Relaxed structures: amorphous Ta0.5Tm0.5O1.71N0.19 on 4H-SiC

The learned potential PET-MAD made the insulator by melting and quenching. DFT then relaxed each cell, the stacks only partly.

A periodic stack with two interfaces, and hydrogen caps where the channel is cut (C120H24N8O64Si120Ta16Tm16), relaxed in r2SCAN:
368
Lattice="9.2284 5.328 0 -9.2284 5.328 0 0 0 43.7345" pbc="T T T"
Si -1.513 2.675 0.015
Si 1.551 2.652 0.038
Si 3.111 5.291 0.001
Si -6.14 5.286 0.062
Si -3.033 5.303 0.089
Si 0.03 5.311 0.066
C 3.118 7.091 0.534
C 0.011 1.75 0.579
C -4.585 4.408 0.623
C 4.647 4.416 0.591
C -6.147 7.078 0.625
C -3.082 7.089 0.591
C 0.011 7.108 0.612
C 6.181 7.078 0.597
C -1.513 9.724 0.616
C -1.511 4.425 0.688
C 1.577 4.421 0.66
C 1.545 9.748 0.655
Si 0 1.769 2.504
Si -4.609 4.429 2.519
Si -1.534 4.437 2.543
Si 1.548 4.437 2.53
Si 4.621 4.432 2.498
Si -6.15 7.101 2.516
Si -3.076 7.106 2.499
Si -0.003 7.113 2.499
Si 3.087 7.101 2.487
Si 6.155 7.099 2.5
Si -1.531 9.754 2.501
Si 1.532 9.763 2.526
C -1.538 0.888 3.142
C 1.538 0.888 3.142
C -6.152 3.552 3.142
C -3.076 3.552 3.142
C 0 3.552 3.142
C 3.076 3.552 3.142
C 6.152 3.552 3.142
C -4.614 6.216 3.142
C -1.538 6.216 3.142
C 1.538 6.216 3.142
C 4.614 6.216 3.142
C 0 8.88 3.142
Si -1.538 0.888 5.036
Si 1.538 0.888 5.036
Si -6.152 3.552 5.036
Si -3.076 3.552 5.036
Si 0 3.552 5.036
Si 3.076 3.552 5.036
Si 6.152 3.552 5.036
Si -4.614 6.216 5.036
Si -1.538 6.216 5.036
Si 1.538 6.216 5.036
Si 4.614 6.216 5.036
Si 0 8.88 5.036
C -3.076 1.776 5.666
C 0 1.776 5.666
C 3.076 1.776 5.666
C -7.69 4.44 5.666
C -4.614 4.44 5.666
C -1.538 4.44 5.666
C 1.538 4.44 5.666
C 4.614 4.44 5.666
C 7.69 4.44 5.666
C -3.076 7.104 5.666
C 0 7.104 5.666
C 3.076 7.104 5.666
Si -3.076 1.776 7.554
Si 0 1.776 7.554
Si 3.076 1.776 7.554
Si -7.69 4.44 7.554
Si -4.614 4.44 7.554
Si -1.538 4.44 7.554
Si 1.538 4.44 7.554
Si 4.614 4.44 7.554
Si 7.69 4.44 7.554
Si -3.076 7.104 7.554
Si 0 7.104 7.554
Si 3.076 7.104 7.554
C 0 0 8.178
C -4.614 2.664 8.178
C -1.538 2.664 8.178
C 1.538 2.664 8.178
C 4.614 2.664 8.178
C -6.152 5.328 8.178
C -3.076 5.328 8.178
C 0 5.328 8.178
C 3.076 5.328 8.178
C 6.152 5.328 8.178
C -1.538 7.992 8.178
C 1.538 7.992 8.178
Si 0 0 10.071
Si -4.614 2.664 10.071
Si -1.538 2.664 10.071
Si 1.538 2.664 10.071
Si 4.614 2.664 10.071
Si -6.152 5.328 10.071
Si -3.076 5.328 10.071
Si 0 5.328 10.071
Si 3.076 5.328 10.071
Si 6.152 5.328 10.071
Si -1.538 7.992 10.071
Si 1.538 7.992 10.071
C -3.076 1.776 10.702
C 0 1.776 10.702
C 3.076 1.776 10.702
C -7.69 4.44 10.702
C -4.614 4.44 10.702
C -1.538 4.44 10.702
C 1.538 4.44 10.702
C 4.614 4.44 10.702
C 7.69 4.44 10.702
C -3.076 7.104 10.702
C 0 7.104 10.702
C 3.076 7.104 10.702
H -3.076 1.776 11.772
H 0 1.776 11.772
H 3.076 1.776 11.772
H -7.69 4.44 11.772
H -4.614 4.44 11.772
H -1.538 4.44 11.772
H 1.538 4.44 11.772
H 4.614 4.44 11.772
H 7.69 4.44 11.772
H -3.076 7.104 11.772
H 0 7.104 11.772
H 3.076 7.104 11.772
H -3.076 1.776 15.632
H 0 1.776 15.632
H 3.076 1.776 15.632
H -7.69 4.44 15.632
H -4.614 4.44 15.632
H -1.538 4.44 15.632
H 1.538 4.44 15.632
H 4.614 4.44 15.632
H 7.69 4.44 15.632
H -3.076 7.104 15.632
H 0 7.104 15.632
H 3.076 7.104 15.632
C -3.076 1.776 16.702
C 0 1.776 16.702
C 3.076 1.776 16.702
C -7.69 4.44 16.702
C -4.614 4.44 16.702
C -1.538 4.44 16.702
C 1.538 4.44 16.702
C 4.614 4.44 16.702
C 7.69 4.44 16.702
C -3.076 7.104 16.702
C 0 7.104 16.702
C 3.076 7.104 16.702
Si 0 0 17.333
Si -4.614 2.664 17.333
Si -1.538 2.664 17.333
Si 1.538 2.664 17.333
Si 4.614 2.664 17.333
Si -6.152 5.328 17.333
Si -3.076 5.328 17.333
Si 0 5.328 17.333
Si 3.076 5.328 17.333
Si 6.152 5.328 17.333
Si -1.538 7.992 17.333
Si 1.538 7.992 17.333
C 0 0 19.227
C -4.614 2.664 19.227
C -1.538 2.664 19.227
C 1.538 2.664 19.227
C 4.614 2.664 19.227
C -6.152 5.328 19.227
C -3.076 5.328 19.227
C 0 5.328 19.227
C 3.076 5.328 19.227
C 6.152 5.328 19.227
C -1.538 7.992 19.227
C 1.538 7.992 19.227
Si -3.076 1.776 19.85
Si 0 1.776 19.85
Si 3.076 1.776 19.85
Si -7.69 4.44 19.85
Si -4.614 4.44 19.85
Si -1.538 4.44 19.85
Si 1.538 4.44 19.85
Si 4.614 4.44 19.85
Si 7.69 4.44 19.85
Si -3.076 7.104 19.85
Si 0 7.104 19.85
Si 3.076 7.104 19.85
C -3.076 1.776 21.738
C 0 1.776 21.738
C 3.076 1.776 21.738
C -7.69 4.44 21.738
C -4.614 4.44 21.738
C -1.538 4.44 21.738
C 1.538 4.44 21.738
C 4.614 4.44 21.738
C 7.69 4.44 21.738
C -3.076 7.104 21.738
C 0 7.104 21.738
C 3.076 7.104 21.738
Si -1.538 0.888 22.369
Si 1.538 0.888 22.369
Si -6.152 3.552 22.369
Si -3.076 3.552 22.369
Si 0 3.552 22.369
Si 3.076 3.552 22.369
Si 6.152 3.552 22.369
Si -4.614 6.216 22.369
Si -1.538 6.216 22.369
Si 1.538 6.216 22.369
Si 4.614 6.216 22.369
Si 0 8.88 22.369
C -1.538 0.888 24.262
C 1.538 0.888 24.262
C -6.152 3.552 24.262
C -3.076 3.552 24.262
C 0 3.552 24.262
C 3.076 3.552 24.262
C 6.152 3.552 24.262
C -4.614 6.216 24.262
C -1.538 6.216 24.262
C 1.538 6.216 24.262
C 4.614 6.216 24.262
C 0 8.88 24.262
Si -3.076 1.776 24.91
Si -0.002 1.774 24.89
Si 3.068 1.778 24.898
Si -4.622 4.44 24.882
Si -1.539 4.447 24.872
Si 1.542 4.445 24.896
Si 4.604 4.442 24.89
Si 7.692 4.44 24.897
Si -3.079 7.104 24.883
Si -0.002 7.112 24.892
Si 3.064 7.11 24.899
Si 1.54 9.761 24.935
C -1.551 4.474 26.737
C -3.09 1.786 26.848
C -0.018 1.785 26.759
C 3.041 1.799 26.801
C -4.64 4.45 26.756
C 7.683 4.449 26.776
C 1.534 4.471 26.794
C 4.578 4.457 26.772
C -3.104 7.11 26.768
C -0.024 7.128 26.783
C 3.039 7.128 26.795
C 1.533 9.764 26.874
Si -1.524 2.711 27.385
Si 1.485 2.694 27.388
Si 4.592 2.679 27.367
Si -3.099 5.327 27.354
Si 6.135 5.301 27.392
Si -0.017 5.358 27.359
Si 3.069 5.374 27.446
Si -1.571 8.002 27.4
Si 4.575 8.011 27.375
Si -0.02 0.022 27.46
Si -6.153 5.361 27.454
Si 1.487 7.971 27.504
O 4.628 2.71 29.025
O 1.405 2.793 29.041
O -1.366 2.944 28.977
O 6.064 5.05 29.005
O -3.209 5.197 28.995
O 0.003 5.401 29.013
O 4.422 8.102 29.043
O -0.017 0.059 29.057
O -5.966 5.493 29.09
O 3.109 5.589 29.093
N -1.671 7.936 29.129
O 1.379 7.72 29.194
Ta 6.068 3.565 30.235
Ta -4.483 4.427 30.216
Ta -0.11 3.686 30.299
Ta -0.465 7.077 30.428
Tm 2.978 2.161 30.495
Ta 3.04 7.01 30.464
Tm -0.014 0.033 31.116
O -6.028 3.541 31.113
O -0.777 2.22 31.331
O 1.481 3.612 31.412
O 6.972 4.829 31.371
N -0.754 5.305 31.367
O 4.575 6.465 31.424
O 4.508 3.469 31.46
O -3.26 3.718 31.45
O -4.784 5.899 31.486
O -2.285 7.51 31.49
O 0.035 8.48 31.587
O -7.308 6.019 31.769
O 1.982 6.237 31.799
Tm -2.636 1.583 32.216
Tm -2.725 5.677 32.614
Tm 3.803 4.961 32.871
Ta -6.155 5.086 32.992
Tm 0.623 4.808 33.11
O 8.388 5.665 33.248
Tm -1.782 8.993 33.301
O 2.46 8.716 33.513
O 5.653 5.031 33.914
O -4.461 5.143 33.912
O -1.356 4.658 34.082
O -3.116 2.343 34.173
O 2.34 4.015 34.155
O -2.593 7.202 34.276
O -6.914 5.952 34.479
O 0.778 6.22 34.878
O 0.039 8.767 34.891
N 3.446 6.488 35.001
Ta 1.946 7.738 35.015
Tm 0.078 0.365 35.077
Ta -2.224 3.47 35.401
Tm -4.527 6.502 35.615
Ta 5.432 6.163 35.659
O -0.679 2.495 35.792
Tm -1.225 6.673 35.91
Tm 2.345 4.764 36.084
O 7.222 5.497 36.069
O -2.819 5.117 36.312
N -3.362 2.454 36.78
O 3.341 2.87 36.795
O 2.352 8.409 36.789
O -3.211 7.784 36.888
O 0.162 5.066 37.158
N 4.585 5.18 37.188
O -5.53 5.574 37.251
O -8.687 5.393 37.363
O -0.284 7.711 37.544
Tm -1.475 1.481 37.83
Ta 4.91 3.506 37.93
Tm -4.801 3.835 37.992
Tm 2.175 1.536 38.093
Ta 0.863 8.986 38.066
O 0.321 2.605 38.322
Ta -0.225 4.38 38.841
O 2.531 8.916 39.314
O 3.62 2.9 39.423
O -1.958 3.199 39.359
O 7.292 5.772 39.562
O -3.023 8.725 39.566
O -1.371 5.732 39.717
N 1.382 4.738 39.847
O -4.073 4.775 39.85
N 0.068 9.078 39.89
O -7.398 6.168 40.036
Ta 7.514 4.392 40.738
Tm -3.387 6.851 40.67
Ta 2.616 3.745 40.921
Ta -7.519 4.555 40.872
Tm 0.117 6.837 40.878
Ta -2.934 3.652 40.977
N -1.657 7.894 41.875
O 4.46 2.595 42.027
O -4.306 2.75 41.979
O 1.599 2.736 42.109
O -1.596 2.856 42.118
O 3.15 5.14 42.062
O -2.97 5.23 42.149
O 6.385 5.218 42.094
O 1.562 8.086 42.071
O 0.025 10.465 42.05
O -6.216 5.13 42.176
O 0.073 5.301 42.217
Si -1.549 7.952 43.611
Si -4.546 2.649 43.659
Si 6.209 5.29 43.72
Si -4.631 7.962 43.675
Si 1.556 7.988 43.722
Si 0.01 10.607 43.721

A periodic stack with two interfaces, and hydrogen caps where the channel is cut (C120H24N8O64Si120Ta16Tm16), relaxed in r2SCAN:
368
Lattice="9.2284 5.328 0 -9.2284 5.328 0 0 0 43.3513" pbc="T T T"
Si -3.072 5.277 0.025
Si 3.119 5.31 0.001
Si 0.009 10.634 0.039
Si -6.14 5.304 0.068
Si 4.583 7.957 0.102
C 0.006 1.768 0.596
C -1.513 4.417 0.61
C 1.572 4.396 0.616
C 4.64 4.402 0.628
C -3.091 7.067 0.588
C 0.001 7.069 0.556
C 3.053 7.083 0.639
C 6.148 7.058 0.62
C -1.527 9.711 0.589
C 1.537 9.738 0.606
C -4.606 4.413 0.669
C -6.155 7.075 0.665
Si 0.003 1.78 2.504
Si 3.075 1.775 2.529
Si -4.612 4.439 2.538
Si -1.53 4.435 2.509
Si 1.544 4.429 2.504
Si 4.621 4.434 2.512
Si -3.078 7.098 2.497
Si 0 7.099 2.479
Si 3.066 7.1 2.515
Si 6.152 7.091 2.517
Si -1.537 9.752 2.5
Si 1.536 9.759 2.507
C -1.538 0.888 3.142
C 1.538 0.888 3.142
C -6.152 3.552 3.142
C -3.076 3.552 3.142
C 0 3.552 3.142
C 3.076 3.552 3.142
C 6.152 3.552 3.142
C -4.614 6.216 3.142
C -1.538 6.216 3.142
C 1.538 6.216 3.142
C 4.614 6.216 3.142
C 0 8.88 3.142
Si -1.538 0.888 5.036
Si 1.538 0.888 5.036
Si -6.152 3.552 5.036
Si -3.076 3.552 5.036
Si 0 3.552 5.036
Si 3.076 3.552 5.036
Si 6.152 3.552 5.036
Si -4.614 6.216 5.036
Si -1.538 6.216 5.036
Si 1.538 6.216 5.036
Si 4.614 6.216 5.036
Si 0 8.88 5.036
C -3.076 1.776 5.666
C 0 1.776 5.666
C 3.076 1.776 5.666
C -7.69 4.44 5.666
C -4.614 4.44 5.666
C -1.538 4.44 5.666
C 1.538 4.44 5.666
C 4.614 4.44 5.666
C 7.69 4.44 5.666
C -3.076 7.104 5.666
C 0 7.104 5.666
C 3.076 7.104 5.666
Si -3.076 1.776 7.554
Si 0 1.776 7.554
Si 3.076 1.776 7.554
Si -7.69 4.44 7.554
Si -4.614 4.44 7.554
Si -1.538 4.44 7.554
Si 1.538 4.44 7.554
Si 4.614 4.44 7.554
Si 7.69 4.44 7.554
Si -3.076 7.104 7.554
Si 0 7.104 7.554
Si 3.076 7.104 7.554
C 0 0 8.178
C -4.614 2.664 8.178
C -1.538 2.664 8.178
C 1.538 2.664 8.178
C 4.614 2.664 8.178
C -6.152 5.328 8.178
C -3.076 5.328 8.178
C 0 5.328 8.178
C 3.076 5.328 8.178
C 6.152 5.328 8.178
C -1.538 7.992 8.178
C 1.538 7.992 8.178
Si 0 0 10.071
Si -4.614 2.664 10.071
Si -1.538 2.664 10.071
Si 1.538 2.664 10.071
Si 4.614 2.664 10.071
Si -6.152 5.328 10.071
Si -3.076 5.328 10.071
Si 0 5.328 10.071
Si 3.076 5.328 10.071
Si 6.152 5.328 10.071
Si -1.538 7.992 10.071
Si 1.538 7.992 10.071
C -3.076 1.776 10.702
C 0 1.776 10.702
C 3.076 1.776 10.702
C -7.69 4.44 10.702
C -4.614 4.44 10.702
C -1.538 4.44 10.702
C 1.538 4.44 10.702
C 4.614 4.44 10.702
C 7.69 4.44 10.702
C -3.076 7.104 10.702
C 0 7.104 10.702
C 3.076 7.104 10.702
H -3.076 1.776 11.772
H 0 1.776 11.772
H 3.076 1.776 11.772
H -7.69 4.44 11.772
H -4.614 4.44 11.772
H -1.538 4.44 11.772
H 1.538 4.44 11.772
H 4.614 4.44 11.772
H 7.69 4.44 11.772
H -3.076 7.104 11.772
H 0 7.104 11.772
H 3.076 7.104 11.772
H -3.076 1.776 15.632
H 0 1.776 15.632
H 3.076 1.776 15.632
H -7.69 4.44 15.632
H -4.614 4.44 15.632
H -1.538 4.44 15.632
H 1.538 4.44 15.632
H 4.614 4.44 15.632
H 7.69 4.44 15.632
H -3.076 7.104 15.632
H 0 7.104 15.632
H 3.076 7.104 15.632
C -3.076 1.776 16.702
C 0 1.776 16.702
C 3.076 1.776 16.702
C -7.69 4.44 16.702
C -4.614 4.44 16.702
C -1.538 4.44 16.702
C 1.538 4.44 16.702
C 4.614 4.44 16.702
C 7.69 4.44 16.702
C -3.076 7.104 16.702
C 0 7.104 16.702
C 3.076 7.104 16.702
Si 0 0 17.333
Si -4.614 2.664 17.333
Si -1.538 2.664 17.333
Si 1.538 2.664 17.333
Si 4.614 2.664 17.333
Si -6.152 5.328 17.333
Si -3.076 5.328 17.333
Si 0 5.328 17.333
Si 3.076 5.328 17.333
Si 6.152 5.328 17.333
Si -1.538 7.992 17.333
Si 1.538 7.992 17.333
C 0 0 19.227
C -4.614 2.664 19.227
C -1.538 2.664 19.227
C 1.538 2.664 19.227
C 4.614 2.664 19.227
C -6.152 5.328 19.227
C -3.076 5.328 19.227
C 0 5.328 19.227
C 3.076 5.328 19.227
C 6.152 5.328 19.227
C -1.538 7.992 19.227
C 1.538 7.992 19.227
Si -3.076 1.776 19.85
Si 0 1.776 19.85
Si 3.076 1.776 19.85
Si -7.69 4.44 19.85
Si -4.614 4.44 19.85
Si -1.538 4.44 19.85
Si 1.538 4.44 19.85
Si 4.614 4.44 19.85
Si 7.69 4.44 19.85
Si -3.076 7.104 19.85
Si 0 7.104 19.85
Si 3.076 7.104 19.85
C -3.076 1.776 21.738
C 0 1.776 21.738
C 3.076 1.776 21.738
C -7.69 4.44 21.738
C -4.614 4.44 21.738
C -1.538 4.44 21.738
C 1.538 4.44 21.738
C 4.614 4.44 21.738
C 7.69 4.44 21.738
C -3.076 7.104 21.738
C 0 7.104 21.738
C 3.076 7.104 21.738
Si -1.538 0.888 22.369
Si 1.538 0.888 22.369
Si -6.152 3.552 22.369
Si -3.076 3.552 22.369
Si 0 3.552 22.369
Si 3.076 3.552 22.369
Si 6.152 3.552 22.369
Si -4.614 6.216 22.369
Si -1.538 6.216 22.369
Si 1.538 6.216 22.369
Si 4.614 6.216 22.369
Si 0 8.88 22.369
C -1.538 0.888 24.262
C 1.538 0.888 24.262
C -6.152 3.552 24.262
C -3.076 3.552 24.262
C 0 3.552 24.262
C 3.076 3.552 24.262
C 6.152 3.552 24.262
C -4.614 6.216 24.262
C -1.538 6.216 24.262
C 1.538 6.216 24.262
C 4.614 6.216 24.262
C 0 8.88 24.262
Si -0.003 1.777 24.888
Si 3.069 1.783 24.879
Si -7.688 4.441 24.89
Si -4.618 4.44 24.895
Si -1.538 4.443 24.907
Si 4.613 4.444 24.885
Si 7.686 4.448 24.889
Si 1.534 4.453 24.909
Si -3.072 7.11 24.905
Si 0.006 7.111 24.911
Si 3.072 7.103 24.908
Si 6.151 7.101 24.875
C -3.084 1.785 26.742
C -0.013 1.792 26.769
C 3.049 1.82 26.757
C -7.686 4.471 26.767
C -4.636 4.459 26.794
C -1.55 4.462 26.804
C 1.522 4.495 26.812
C 4.609 4.453 26.773
C 7.677 4.483 26.781
C -3.074 7.139 26.827
C 0.012 7.148 26.81
C 3.077 7.114 26.818
Si 0.004 0.023 27.377
Si -4.6 2.668 27.361
Si -1.548 2.672 27.398
Si 1.486 2.718 27.397
Si 4.579 2.684 27.352
Si -3.101 5.34 27.44
Si 3.094 5.332 27.448
Si -6.174 5.39 27.379
Si 6.131 5.354 27.417
Si -1.512 8.059 27.404
Si -0.035 5.372 27.453
Si 1.568 8.052 27.484
O -4.516 2.614 29.042
O 1.396 2.77 29.003
O 4.429 2.764 29.04
O -6.179 5.526 29.021
O 0.027 10.528 29.01
N -1.726 2.54 29.088
O 3.187 5.27 29.115
O -3.151 5.39 29.053
O -0.111 5.51 29.111
O -1.394 8.177 29.071
N 5.969 5.386 29.18
N 1.66 8.145 29.224
Ta -2.983 1.813 30.119
Ta 4.872 4.12 30.339
Tm 1.579 6.199 30.297
Tm -1.858 6.402 30.313
Ta 0.068 9.11 30.333
Tm 2.535 1.869 30.394
Tm -5.81 3.903 30.359
O -0.078 7.366 31.179
O -3.271 8.133 31.222
O -4.102 3.019 31.474
O 3.329 3.825 31.464
O -7.649 4.816 31.468
O -1.097 9.992 31.521
O 5.526 5.556 31.731
O -5.262 6.035 31.718
O 2.682 7.468 31.717
O -1.672 2.345 31.874
O -2.591 5.28 32.159
O 1.498 1.966 32.53
Tm -0.317 0.695 32.816
Ta -2.782 3.544 32.779
Tm -3.7 7.21 33.075
Ta -6.523 5.769 33.176
Ta 3.271 7.62 33.438
O -5.417 4.189 33.604
Ta 5.55 5.481 33.6
O 0.586 5.089 33.693
O 3.519 5.708 33.749
Tm 2.324 3.801 33.817
O -1.782 6.956 34.005
O 5.234 7.501 34.031
O -5.665 7.113 34.143
N 7.257 6.017 34.266
O 5.313 3.79 34.388
O -7.956 5.198 34.381
N -1.823 3.834 34.535
O 1.856 7.941 34.544
Ta -0.857 5.606 34.765
Ta -2.111 2.175 35.627
O 1.898 3.708 35.962
O 0.253 6.56 36.131
Ta 1.895 9.269 36.052
O 3.932 5.461 36.473
N -0.507 1.838 36.585
O -6.15 5.282 36.603
O -2.002 5.919 36.604
O -2.147 8.972 36.74
Ta 5.116 4.019 36.821
O 6.386 5.939 36.888
O -4.803 7.615 36.874
O -3.113 3.211 36.98
N 0.262 9.434 37.026
Tm 2.239 1.969 37.11
O 2.704 7.921 37.094
Tm 1.843 5.63 37.26
Ta -1.018 7.518 37.382
Ta 8.171 5.407 37.611
Tm -3.879 5.509 37.806
Tm 4.667 6.979 38.053
Tm -1.11 3.264 38.344
O 4.964 4.371 38.613
O 0.329 4.745 38.769
O -2.34 7.218 38.75
O 0.22 7.413 38.827
O -0.366 1.341 39.073
O 2.373 2.789 39.08
O 2.806 6.258 39.101
O -4.872 3.557 39.266
O -2.417 4.65 39.303
O 7.494 4.657 39.273
O -7.164 5.336 39.353
O -2.861 1.927 39.457
O -4.665 6.578 39.513
Tm 2.141 8.396 39.679
Tm -3.356 8.566 40.244
Tm -1.066 6.141 40.251
Tm 1.924 4.534 40.381
Ta -6.334 6.636 40.354
Ta -3.421 3.49 40.606
Ta 7.752 6.168 40.658
N -1.761 2.552 41.593
O 1.718 2.561 41.647
O 6.308 5.175 41.648
O -1.696 7.784 41.603
O 1.53 8.004 41.628
O -0.114 0.117 41.729
O 4.453 2.606 41.706
O -3.022 5.099 41.717
O 0.177 5.179 41.681
O -4.653 2.737 41.81
O 3.224 5.308 41.764
O -6.103 5.365 41.793
Si -1.551 2.644 43.337
Si 1.578 2.621 43.316
Si 0.058 5.274 43.333
Si 6.159 5.27 43.345
Si -1.554 7.92 43.263
Si -4.651 7.955 43.342
Si 1.539 7.966 43.251
